Relaxed structures: Fm-3m Au(100) on F-43m GaAs(100)

4 cells of Au(100) on 2 of GaAs(100), with [01-1] along [001]; the film is strained by −2.8% and −2.8% in the plane and +4.4% along its normal. The learned potential PET-MAD placed the film on the substrate, for up to three pairs of terminations. DFT then relaxed up to 6 Å on each side of the interface, with the rest of the substrate held and the rest of the film rigid, and the same atoms of each slab alone.

The interface (As16Au24Ga16), relaxed in r2SCAN+rVV10:
56
Lattice="3.9949 3.9949 0 -3.9949 3.9949 0 0 0 48" pbc="T T F"
Ga -3.994 3.994 7.299
As -0.006 2.286 7.394
As -0.003 5.702 7.394
Ga 1.994 1.995 8.901
Ga 1.993 5.991 8.9
As -2 3.992 10.349
As 1.999 3.991 10.348
Ga 0 0 11.756
Ga 0 3.995 11.756
As 0 1.998 13.169
As 0 5.992 13.169
Ga -1.998 1.998 14.581
Ga 1.998 1.998 14.581
As -1.998 3.995 15.994
As 1.997 3.995 15.994
Ga 0 0 17.406
Ga 0 3.995 17.406
As 0 1.998 18.819
As 0 5.992 18.819
Ga -1.998 1.998 20.231
Ga 1.998 1.998 20.231
As -1.998 3.995 21.643
As 1.997 3.995 21.643
Ga 0 3.996 23.048
Ga 0 0.001 23.071
As 0 2.015 24.475
As 0 5.976 24.475
Ga -1.997 2 25.903
Ga 1.998 1.998 25.903
As -2.281 3.996 27.308
As 2.273 3.996 27.307
Ga -0.003 3.996 28.13
Au 0.002 2.054 29.909
Au -2.095 3.996 29.895
Au 2.1 3.996 29.894
Au 0.002 5.939 29.91
Au 0.002 0.001 32.048
Au -1.996 1.998 32.05
Au 1.999 1.999 32.05
Au 0.001 3.996 32.065
Au -2 3.996 34.148
Au 2.003 3.996 34.148
Au 0.001 1.999 34.205
Au 0.001 5.992 34.205
Au -1.997 1.997 36.3
Au -3.994 3.995 36.3
Au 0.001 3.995 36.3
Au -1.997 5.992 36.3
Au -0.003 1.992 38.46
Au -2.001 3.989 38.46
Au 1.995 3.989 38.46
Au -0.003 5.987 38.46
Au -0.002 3.99 40.615
Au -2 5.987 40.615
Au 1.995 5.987 40.615
Au -0.002 7.985 40.615

The strained slab of Fm-3m Au(100) alone (Au24), relaxed in r2SCAN+rVV10:
24
Lattice="3.9949 3.9949 0 -3.9949 3.9949 0 0 0 24" pbc="T T F"
Au 0.006 1.997 6.732
Au -1.991 3.996 6.732
Au 2.005 3.993 6.732
Au 0.008 5.992 6.732
Au -1.992 1.997 8.833
Au -3.99 3.994 8.833
Au 0.005 3.994 8.833
Au -1.992 5.992 8.833
Au 0.003 1.996 10.956
Au -1.994 3.994 10.956
Au 2 3.994 10.956
Au 0.003 5.991 10.956
Au -1.996 1.995 13.07
Au -3.994 3.993 13.07
Au 0.001 3.993 13.07
Au -1.996 5.99 13.07
Au -0.002 1.99 15.23
Au -2 3.988 15.23
Au 1.995 3.987 15.23
Au -0.003 5.985 15.23
Au -0.002 3.988 17.384
Au -1.999 5.985 17.384
Au 1.996 5.985 17.384
Au -0.002 7.983 17.384

The interface (As16Au24Ga16), relaxed in r2SCAN+rVV10:
56
Lattice="3.9949 3.9949 0 -3.9949 3.9949 0 0 0 48" pbc="T T F"
As 0.002 5.972 6.646
Ga -1.498 5.989 8.432
Ga 1.494 5.989 8.438
As -1.999 3.994 9.758
As 1.998 3.991 9.759
Ga 0 0.022 11.191
Ga -0.001 3.974 11.19
As 0 1.998 12.606
As 0 5.992 12.606
Ga -1.998 1.998 14.018
Ga 1.998 1.998 14.018
As -1.998 3.995 15.431
As 1.997 3.995 15.431
Ga 0 0 16.843
Ga 0 3.995 16.843
As 0 1.998 18.256
As 0 5.992 18.256
Ga -1.998 1.998 19.668
Ga 1.998 1.998 19.668
As -1.998 3.995 21.08
As 1.997 3.995 21.08
Ga 0 0 22.493
Ga 0 3.995 22.493
As 0 1.997 23.852
As -0.001 5.992 23.942
Ga -1.926 1.997 25.318
Ga 1.925 1.997 25.317
As -1.997 3.995 26.735
As 1.997 3.994 26.735
Ga 0 4.71 28.046
Ga 0 7.277 28.044
As -0.005 1.996 28.966
Au -1.975 5.991 30.548
Au 1.96 5.99 30.542
Au -0.007 4.04 30.557
Au -0.007 7.941 30.557
Au -0.006 5.99 32.657
Au -0.005 1.995 32.761
Au -2.003 3.992 32.757
Au 1.992 3.994 32.757
Au -0.005 4.002 34.85
Au -1.996 5.99 34.867
Au 1.987 5.99 34.867
Au -0.004 7.979 34.85
Au -0.005 1.995 36.984
Au -2.002 3.992 36.984
Au 1.993 3.992 36.984
Au -0.005 5.99 36.984
Au 1.989 1.99 39.144
Au -0.009 3.987 39.144
Au 3.986 3.987 39.144
Au 1.989 5.984 39.144
Au -0.008 1.99 41.298
Au -2.005 3.987 41.298
Au 1.99 3.987 41.298
Au -0.008 5.985 41.298
